Relaxed structures from a DFT study of Ga on Ir's site at the 1/2⟨110⟩ 60° dislocation in Ir (Fm-3m)

They can include metastable forms and reference structures, such as a clean host or a free molecule. Learned potentials proposed many of the starting structures, and made any amorphous part.

The defect in the dipole's cell (GaIr629), relaxed in PBEsol with the first 426 atoms held:
630
Lattice="41.2196 0 -0.6772 1.2199 26.5685 0.7014 0 0 8.1259" pbc="T T T"
Ir 24.336 1.26 -0.314
Ir 26.027 3.374 -0.24
Ir 32.51 5.323 -0.163
Ir 27.737 5.492 -0.171
Ir 22.82 5.698 -0.175
Ir 40.429 3.069 -0.131
Ir 37.247 5.254 -0.142
Ir 34.148 7.5 -0.118
Ir 38.822 7.468 -0.115
Ir 29.502 7.641 -0.119
Ir 24.94 7.872 -0.109
Ir 20.484 8.04 -0.073
Ir 35.735 9.694 -0.085
Ir 40.367 9.702 -0.11
Ir 31.114 9.81 -0.072
Ir 26.536 10.019 -0.053
Ir 16.011 7.983 0.024
Ir 21.998 10.23 -0.01
Ir 28.119 12.183 -0.007
Ir 23.564 12.403 0.025
Ir 17.475 10.246 0.074
Ir 19.005 12.484 0.07
Ir 25.146 14.57 0.064
Ir 15.953 14.682 0.139
Ir 20.551 14.695 0.09
Ir 22.118 16.889 0.12
Ir 12.946 10.178 0.213
Ir 14.444 12.432 0.158
Ir 11.351 14.57 0.23
Ir 23.715 19.074 0.159
Ir 11.497 7.925 0.259
Ir 9.859 12.287 0.304
Ir 23.893 25.694 0.313
Ir 8.376 9.992 0.387
Ir 5.27 12.09 0.448
Ir 6.76 14.384 0.36
Ir 2.274 7.549 0.544
Ir 6.922 7.704 0.468
Ir 3.773 9.811 0.503
Ir 2.463 0.949 0.604
Ir 3.997 3.19 0.607
Ir 0.762 5.301 0.563
Ir 5.506 5.436 0.586
Ir 0.671 11.952 0.553
Ir 7.292 1.122 0.678
Ir 8.803 3.365 0.669
Ir 10.305 5.602 0.677
Ir 12.145 1.304 0.775
Ir 17.028 1.386 0.948
Ir 13.699 3.519 0.879
Ir 21.9 1.357 1.022
Ir 18.641 3.585 1.041
Ir 23.597 3.489 1.104
Ir 15.245 5.711 1.092
Ir 34.88 5.274 1.2
Ir 39.614 5.263 1.228
Ir 30.131 5.398 1.186
Ir 25.317 5.599 1.183
Ir 20.22 5.746 1.175
Ir 36.484 7.469 1.239
Ir 41.159 7.496 1.235
Ir 31.819 7.558 1.235
Ir 27.206 7.746 1.238
Ir 18.258 8.008 1.315
Ir 22.705 7.995 1.259
Ir 33.421 9.737 1.276
Ir 38.051 9.682 1.26
Ir 28.818 9.905 1.289
Ir 24.265 10.141 1.319
Ir 19.733 10.259 1.379
Ir 25.842 12.299 1.363
Ir 21.284 12.469 1.398
Ir 22.851 14.649 1.43
Ir 5.482 23.209 1.39
Ir 6.988 25.452 1.382
Ir 13.752 7.978 1.495
Ir 15.216 10.219 1.49
Ir 16.726 12.467 1.462
Ir 13.652 14.636 1.533
Ir 18.251 14.704 1.465
Ir 24.428 16.827 1.468
Ir 15.171 16.891 1.512
Ir 19.802 16.921 1.481
Ir 12.038 19.034 1.535
Ir 16.707 19.131 1.51
Ir 21.382 19.122 1.511
Ir 8.789 21.141 1.481
Ir 13.537 21.285 1.504
Ir 18.272 21.353 1.531
Ir 10.291 23.387 1.456
Ir 15.081 23.522 1.514
Ir 11.82 25.629 1.454
Ir 12.154 12.372 1.579
Ir 9.054 14.484 1.645
Ir 10.546 16.768 1.584
Ir 7.398 18.868 1.626
Ir 23.007 21.306 1.554
Ir 24.653 23.467 1.613
Ir 19.867 23.557 1.579
Ir 16.652 25.742 1.564
Ir 21.483 25.749 1.647
Ir 9.222 7.81 1.74
Ir 10.664 10.097 1.656
Ir 7.565 12.187 1.735
Ir 5.95 16.577 1.71
Ir 6.079 9.893 1.807
Ir 4.466 14.286 1.794
Ir 1.602 3.119 1.934
Ir 3.131 5.362 1.928
Ir 4.603 7.618 1.871
Ir 1.461 9.747 1.895
Ir 2.972 12.011 1.86
Ir 4.875 1.031 1.997
Ir 6.399 3.274 1.99
Ir 7.892 5.521 1.958
Ir 9.719 1.218 2.072
Ir 11.224 3.461 2.081
Ir 14.583 1.353 2.225
Ir 19.468 1.397 2.347
Ir 16.165 3.555 2.34
Ir 12.782 5.647 2.277
Ir 24.336 1.26 2.395
Ir 21.138 3.581 2.435
Ir 26.027 3.374 2.469
Ir 32.51 5.323 2.546
Ir 27.737 5.492 2.538
Ir 17.706 5.741 2.507
Ir 22.82 5.698 2.534
Ir 40.429 3.069 2.577
Ir 37.247 5.254 2.567
Ir 34.148 7.5 2.59
Ir 38.822 7.468 2.594
Ir 29.502 7.641 2.589
Ir 24.94 7.872 2.6
Ir 20.484 8.04 2.636
Ir 35.735 9.694 2.624
Ir 40.367 9.702 2.598
Ir 31.114 9.81 2.636
Ir 16.011 7.983 2.732
Ir 26.536 10.019 2.656
Ir 21.998 10.23 2.698
Ir 28.119 12.183 2.702
Ir 23.564 12.403 2.733
Ir 4.559 25.355 2.693
Ir 17.475 10.246 2.783
Ir 19.005 12.484 2.778
Ir 25.146 14.57 2.772
Ir 15.953 14.682 2.848
Ir 20.551 14.695 2.799
Ir 17.486 16.921 2.847
Ir 22.118 16.889 2.828
Ir 6.395 21.055 2.807
Ir 11.166 21.22 2.848
Ir 7.888 23.301 2.78
Ir 12.688 23.464 2.837
Ir 9.407 25.544 2.772
Ir 12.946 10.178 2.922
Ir 14.444 12.432 2.867
Ir 11.351 14.57 2.938
Ir 12.857 16.839 2.896
Ir 9.711 18.96 2.923
Ir 14.371 19.093 2.871
Ir 19.045 19.142 2.863
Ir 23.715 19.074 2.867
Ir 15.905 21.333 2.87
Ir 20.639 21.343 2.898
Ir 17.475 23.554 2.904
Ir 14.233 25.7 2.857
Ir 11.497 7.925 2.968
Ir 9.859 12.287 3.013
Ir 8.244 16.68 2.993
Ir 22.258 23.529 2.953
Ir 23.893 25.694 3.022
Ir 19.07 25.762 2.969
Ir 8.376 9.992 3.096
Ir 6.76 14.384 3.069
Ir 5.106 18.754 3.079
Ir 6.922 7.704 3.177
Ir 3.773 9.811 3.212
Ir 5.27 12.09 3.156
Ir 2.463 0.949 3.312
Ir 3.997 3.19 3.316
Ir 0.762 5.301 3.272
Ir 5.506 5.436 3.295
Ir 2.274 7.549 3.253
Ir 0.671 11.952 3.262
Ir 7.292 1.122 3.386
Ir 8.803 3.365 3.377
Ir 10.305 5.602 3.386
Ir 12.145 1.304 3.484
Ir 13.699 3.519 3.587
Ir 17.028 1.386 3.657
Ir 21.9 1.357 3.731
Ir 18.641 3.585 3.749
Ir 23.597 3.489 3.813
Ir 15.245 5.711 3.801
Ir 34.88 5.274 3.908
Ir 39.614 5.263 3.937
Ir 30.131 5.398 3.894
Ir 25.317 5.599 3.892
Ir 20.22 5.746 3.883
Ir 36.484 7.469 3.947
Ir 41.159 7.496 3.944
Ir 31.819 7.558 3.943
Ir 27.206 7.746 3.947
Ir 18.258 8.008 4.023
Ir 22.705 7.995 3.968
Ir 33.421 9.737 3.985
Ir 38.051 9.682 3.968
Ir 28.818 9.905 3.998
Ir 24.265 10.141 4.028
Ir 19.733 10.259 4.088
Ir 25.842 12.299 4.071
Ir 21.284 12.469 4.106
Ir 22.851 14.649 4.139
Ir 5.482 23.209 4.098
Ir 6.988 25.452 4.091
Ir 13.752 7.978 4.203
Ir 15.216 10.219 4.199
Ir 16.726 12.467 4.17
Ir 13.652 14.636 4.241
Ir 18.251 14.704 4.174
Ir 24.428 16.827 4.177
Ir 15.171 16.891 4.221
Ir 19.802 16.921 4.19
Ir 12.038 19.034 4.244
Ir 16.707 19.132 4.218
Ir 21.382 19.122 4.219
Ir 8.789 21.141 4.19
Ir 13.537 21.285 4.213
Ir 18.272 21.353 4.239
Ir 10.291 23.387 4.164
Ir 15.081 23.522 4.222
Ir 11.82 25.629 4.163
Ir 12.154 12.372 4.288
Ir 10.546 16.768 4.292
Ir 7.398 18.868 4.335
Ir 23.007 21.306 4.263
Ir 24.653 23.467 4.322
Ir 19.867 23.557 4.287
Ir 16.652 25.742 4.273
Ir 9.222 7.81 4.449
Ir 10.664 10.097 4.365
Ir 7.565 12.187 4.444
Ir 9.054 14.484 4.353
Ir 5.95 16.577 4.419
Ir 21.483 25.749 4.355
Ir 6.079 9.893 4.516
Ir 4.466 14.286 4.503
Ir 1.602 3.119 4.642
Ir 3.131 5.362 4.637
Ir 4.603 7.618 4.579
Ir 1.461 9.747 4.604
Ir 2.972 12.011 4.569
Ir 4.875 1.031 4.705
Ir 6.399 3.274 4.699
Ir 7.892 5.521 4.667
Ir 9.719 1.218 4.78
Ir 11.224 3.461 4.79
Ir 14.583 1.353 4.933
Ir 16.165 3.555 5.048
Ir 12.782 5.647 4.985
Ir 24.336 1.26 5.103
Ir 19.468 1.397 5.056
Ir 21.138 3.581 5.144
Ir 26.027 3.374 5.178
Ir 27.737 5.492 5.246
Ir 17.706 5.741 5.216
Ir 22.82 5.698 5.243
Ir 40.429 3.069 5.286
Ir 32.51 5.323 5.254
Ir 37.247 5.254 5.275
Ir 34.148 7.5 5.299
Ir 38.822 7.468 5.302
Ir 29.502 7.641 5.298
Ir 24.94 7.872 5.308
Ir 20.484 8.04 5.344
Ir 35.735 9.694 5.333
Ir 40.367 9.702 5.307
Ir 31.114 9.81 5.345
Ir 16.011 7.983 5.441
Ir 26.536 10.019 5.365
Ir 21.998 10.23 5.407
Ir 28.119 12.183 5.411
Ir 23.564 12.403 5.442
Ir 4.559 25.355 5.402
Ir 17.475 10.246 5.492
Ir 19.005 12.484 5.487
Ir 25.146 14.57 5.481
Ir 20.551 14.695 5.508
Ir 22.118 16.889 5.537
Ir 6.395 21.055 5.516
Ir 7.888 23.301 5.489
Ir 12.688 23.464 5.546
Ir 9.407 25.544 5.481
Ir 12.946 10.178 5.63
Ir 14.444 12.432 5.576
Ir 11.351 14.57 5.647
Ir 15.953 14.682 5.556
Ir 12.857 16.839 5.605
Ir 17.486 16.921 5.556
Ir 9.711 18.96 5.631
Ir 14.371 19.093 5.58
Ir 19.045 19.142 5.572
Ir 23.715 19.074 5.576
Ir 11.166 21.22 5.557
Ir 15.905 21.333 5.579
Ir 20.639 21.343 5.607
Ir 17.475 23.554 5.613
Ir 14.233 25.7 5.565
Ir 11.497 7.925 5.676
Ir 9.859 12.287 5.722
Ir 8.244 16.68 5.702
Ir 22.258 23.529 5.662
Ir 23.893 25.694 5.73
Ir 19.07 25.762 5.678
Ir 8.376 9.992 5.804
Ir 6.76 14.384 5.778
Ir 5.106 18.754 5.788
Ir 6.922 7.704 5.885
Ir 3.773 9.811 5.921
Ir 5.27 12.09 5.865
Ir 2.463 0.949 6.021
Ir 3.997 3.19 6.024
Ir 0.762 5.301 5.981
Ir 5.506 5.436 6.003
Ir 2.274 7.549 5.961
Ir 0.671 11.952 5.971
Ir 7.292 1.122 6.095
Ir 8.803 3.365 6.086
Ir 10.305 5.602 6.094
Ir 12.145 1.304 6.192
Ir 13.699 3.519 6.296
Ir 17.028 1.386 6.366
Ir 21.9 1.357 6.439
Ir 23.597 3.489 6.521
Ir 18.641 3.585 6.458
Ir 15.245 5.711 6.509
Ir 34.88 5.274 6.617
Ir 39.614 5.263 6.645
Ir 30.131 5.398 6.603
Ir 25.317 5.599 6.6
Ir 20.22 5.746 6.592
Ir 36.484 7.469 6.656
Ir 41.159 7.496 6.652
Ir 31.819 7.558 6.652
Ir 27.206 7.746 6.655
Ir 18.258 8.008 6.732
Ir 22.705 7.995 6.677
Ir 33.421 9.737 6.694
Ir 38.051 9.682 6.677
Ir 28.818 9.905 6.707
Ir 24.265 10.141 6.737
Ir 19.733 10.259 6.796
Ir 25.842 12.299 6.78
Ir 21.284 12.469 6.815
Ir 22.851 14.649 6.848
Ir 5.482 23.209 6.807
Ir 6.988 25.452 6.799
Ir 13.752 7.978 6.912
Ir 15.216 10.219 6.908
Ir 16.726 12.467 6.879
Ir 18.251 14.704 6.882
Ir 24.428 16.827 6.886
Ir 15.171 16.891 6.929
Ir 19.802 16.921 6.899
Ir 16.707 19.132 6.927
Ir 21.382 19.122 6.928
Ir 8.789 21.141 6.899
Ir 13.537 21.285 6.922
Ir 18.272 21.353 6.948
Ir 10.291 23.387 6.873
Ir 15.081 23.522 6.931
Ir 11.82 25.629 6.871
Ir 12.154 12.372 6.997
Ir 13.652 14.636 6.95
Ir 10.546 16.768 7.001
Ir 7.398 18.868 7.043
Ir 12.038 19.034 6.952
Ir 23.007 21.306 6.971
Ir 24.653 23.467 7.03
Ir 19.867 23.557 6.996
Ir 16.652 25.742 6.982
Ir 10.664 10.097 7.074
Ir 9.054 14.484 7.062
Ir 5.95 16.577 7.128
Ir 21.483 25.749 7.064
Ir 9.222 7.81 7.158
Ir 6.079 9.893 7.224
Ir 7.565 12.187 7.153
Ir 4.466 14.286 7.211
Ir 3.131 5.362 7.346
Ir 4.603 7.618 7.288
Ir 1.461 9.747 7.313
Ir 2.972 12.011 7.277
Ir 4.875 1.031 7.414
Ir 1.602 3.119 7.351
Ir 6.399 3.274 7.407
Ir 7.892 5.521 7.376
Ir 9.719 1.218 7.489
Ir 11.224 3.461 7.498
Ir 14.583 1.353 7.642
Ir 12.782 5.647 7.694
Ir 19.468 1.397 7.765
Ir 16.165 3.555 7.757
Ir 21.138 3.581 7.852
Ir 17.706 5.741 7.925
Ir 4.559 25.355 8.11
Ir 6.395 21.055 8.225
Ir 7.888 23.301 8.198
Ir 9.407 25.544 8.19
Ir 12.857 16.839 8.313
Ir 17.486 16.921 8.265
Ir 9.711 18.96 8.34
Ir 14.371 19.093 8.289
Ir 19.045 19.142 8.28
Ir 11.166 21.22 8.266
Ir 15.905 21.333 8.287
Ir 20.639 21.343 8.316
Ir 12.688 23.464 8.254
Ir 17.475 23.554 8.321
Ir 14.233 25.7 8.274
Ir 8.244 16.68 8.411
Ir 22.258 23.529 8.371
Ir 19.07 25.762 8.387
Ir 5.106 18.754 8.497
Ir 34.02 0.864 -0.256
Ir 29.193 1.038 -0.29
Ir 38.845 0.851 -0.186
Ir 35.643 3.055 -0.19
Ir 30.857 3.166 -0.221
Ir 37.291 11.902 -0.065
Ir 38.823 14.134 -0.056
Ir 40.337 16.376 -0.079
Ir 41.803 18.624 -0.062
Ir 32.692 11.984 -0.033
Ir 34.265 14.158 0.001
Ir 29.708 14.353 0.035
Ir 35.821 16.365 0.026
Ir 31.283 16.51 0.078
Ir 26.728 16.741 0.107
Ir 37.314 18.601 0.089
Ir 32.864 18.654 0.134
Ir 28.34 18.901 0.155
Ga 35.254 20.883 0.214
Ir 30.153 21.053 0.211
Ir 25.38 21.24 0.206
Ir 40.257 20.882 0.281
Ir 31.916 23.151 0.285
Ir 27.054 23.381 0.27
Ir 28.731 25.5 0.339
Ir 3.664 16.476 0.443
Ir 36.872 23.014 0.354
Ir 38.492 25.226 0.441
Ir 33.6 25.266 0.371
Ir 2.171 14.21 0.514
Ir 41.793 23.074 0.481
Ir 36.428 0.842 1.127
Ir 31.611 0.937 1.08
Ir 26.766 1.152 1.053
Ir 33.254 3.094 1.147
Ir 28.449 3.264 1.123
Ir 38.034 3.048 1.19
Ir 34.992 11.924 1.307
Ir 39.589 11.915 1.265
Ir 30.401 12.074 1.334
Ir 36.545 14.123 1.33
Ir 41.103 14.16 1.253
Ir 38.077 16.357 1.335
Ir 3.974 20.986 1.341
Ir 2.135 25.282 1.275
Ir 31.985 14.239 1.373
Ir 27.43 14.465 1.405
Ir 33.555 16.403 1.407
Ir 29.013 16.631 1.45
Ir 35.083 18.604 1.448
Ir 39.549 18.614 1.392
Ir 30.62 18.792 1.505
Ir 26.036 19 1.513
Ir 32.538 20.919 1.575
Ir 37.847 20.86 1.608
Ir 27.759 21.152 1.564
Ir 29.467 23.277 1.631
Ir 34.319 23.041 1.684
Ir 31.162 25.383 1.707
Ir 26.309 25.605 1.683
Ir 2.838 18.653 1.848
Ir 39.339 23.048 1.758
Ir 36.029 25.206 1.752
Ir 0.053 0.891 1.907
Ir 1.384 16.408 1.882
Ir 40.922 25.247 1.858
Ir 29.19 1.041 2.417
Ir 1.501 20.937 2.443
Ir 34.022 0.868 2.453
Ir 38.852 0.857 2.525
Ir 35.643 3.055 2.519
Ir 30.858 3.163 2.49
Ir 37.292 11.902 2.644
Ir 40.338 16.377 2.63
Ir 41.805 18.621 2.644
Ir 32.692 11.982 2.675
Ir 38.822 14.133 2.654
Ir 34.264 14.155 2.707
Ir 29.709 14.352 2.744
Ir 35.82 16.35 2.727
Ir 3.053 23.12 2.668
Ir 31.287 16.512 2.787
Ir 26.726 16.739 2.815
Ir 32.865 18.646 2.844
Ir 37.299 18.596 2.796
Ir 28.338 18.9 2.864
Ir 35.263 20.87 2.905
Ir 30.136 21.05 2.929
Ir 25.375 21.24 2.916
Ir 40.282 20.887 2.997
Ir 31.892 23.151 3.001
Ir 27.051 23.381 2.978
Ir 28.731 25.5 3.047
Ir 36.846 23.007 3.051
Ir 38.472 25.213 3.146
Ir 33.596 25.271 3.088
Ir 2.172 14.21 3.223
Ir 3.663 16.477 3.152
Ir 41.801 23.083 3.189
Ir 36.432 0.843 3.835
Ir 31.619 0.92 3.79
Ir 26.765 1.152 3.762
Ir 28.448 3.263 3.832
Ir 38.034 3.048 3.899
Ir 33.251 3.094 3.855
Ir 34.992 11.925 4.015
Ir 39.59 11.914 3.973
Ir 30.4 12.073 4.043
Ir 36.541 14.14 4.04
Ir 41.103 14.159 3.961
Ir 38.081 16.362 4.041
Ir 2.137 25.283 3.983
Ir 31.984 14.238 4.081
Ir 27.43 14.466 4.113
Ir 33.556 16.397 4.116
Ir 39.549 18.617 4.099
Ir 3.972 20.985 4.052
Ir 29.013 16.631 4.158
Ir 35.083 18.572 4.172
Ir 30.617 18.787 4.212
Ir 26.035 19 4.222
Ir 32.634 20.932 4.276
Ir 37.813 20.863 4.299
Ir 27.763 21.153 4.272
Ir 29.463 23.279 4.34
Ir 34.358 23.019 4.384
Ir 31.152 25.385 4.415
Ir 26.308 25.606 4.391
Ir 39.339 23.046 4.465
Ir 36.034 25.208 4.462
Ir 0.052 0.891 4.616
Ir 1.385 16.408 4.591
Ir 2.84 18.652 4.556
Ir 40.918 25.246 4.565
Ir 29.191 1.04 5.129
Ir 1.483 20.937 5.148
Ir 34.024 0.867 5.164
Ir 38.852 0.857 5.232
Ir 35.643 3.055 5.228
Ir 30.856 3.167 5.195
Ir 37.29 11.906 5.35
Ir 40.338 16.376 5.338
Ir 32.692 11.982 5.384
Ir 38.822 14.135 5.361
Ir 34.263 14.153 5.419
Ir 35.821 16.348 5.439
Ir 41.807 18.617 5.351
Ir 3.052 23.118 5.375
Ir 29.708 14.352 5.453
Ir 31.286 16.51 5.496
Ir 26.726 16.739 5.524
Ir 32.861 18.645 5.55
Ir 37.298 18.601 5.509
Ir 28.338 18.899 5.572
Ir 30.138 21.05 5.617
Ir 25.376 21.239 5.622
Ir 35.286 20.853 5.658
Ir 40.282 20.884 5.699
Ir 31.9 23.152 5.7
Ir 27.05 23.381 5.687
Ir 36.843 23.008 5.779
Ir 33.597 25.268 5.792
Ir 28.732 25.499 5.756
Ir 2.171 14.21 5.932
Ir 3.664 16.476 5.861
Ir 41.799 23.081 5.901
Ir 38.472 25.215 5.856
Ir 36.429 0.842 6.543
Ir 31.61 0.939 6.498
Ir 26.766 1.151 6.47
Ir 28.449 3.264 6.541
Ir 38.034 3.048 6.608
Ir 33.253 3.094 6.564
Ir 34.992 11.924 6.725
Ir 39.589 11.915 6.682
Ir 41.102 14.16 6.669
Ir 38.078 16.361 6.75
Ir 2.138 25.283 6.692
Ir 30.4 12.072 6.75
Ir 36.544 14.123 6.75
Ir 31.983 14.236 6.791
Ir 27.429 14.464 6.822
Ir 33.553 16.395 6.827
Ir 39.551 18.617 6.804
Ir 3.976 20.985 6.76
Ir 29.012 16.631 6.866
Ir 35.076 18.552 6.877
Ir 30.62 18.795 6.921
Ir 26.036 19 6.93
Ir 32.527 20.916 6.976
Ir 37.832 20.856 6.995
Ir 27.758 21.152 6.982
Ir 29.466 23.277 7.049
Ir 34.351 23.01 7.101
Ir 31.163 25.382 7.122
Ir 26.309 25.605 7.1
Ir 39.336 23.046 7.171
Ir 36.029 25.203 7.174
Ir 0.053 0.891 7.325
Ir 1.384 16.409 7.301
Ir 2.838 18.653 7.265
Ir 40.922 25.245 7.272
Ir 1.497 20.937 7.857
Ir 3.049 23.119 8.084
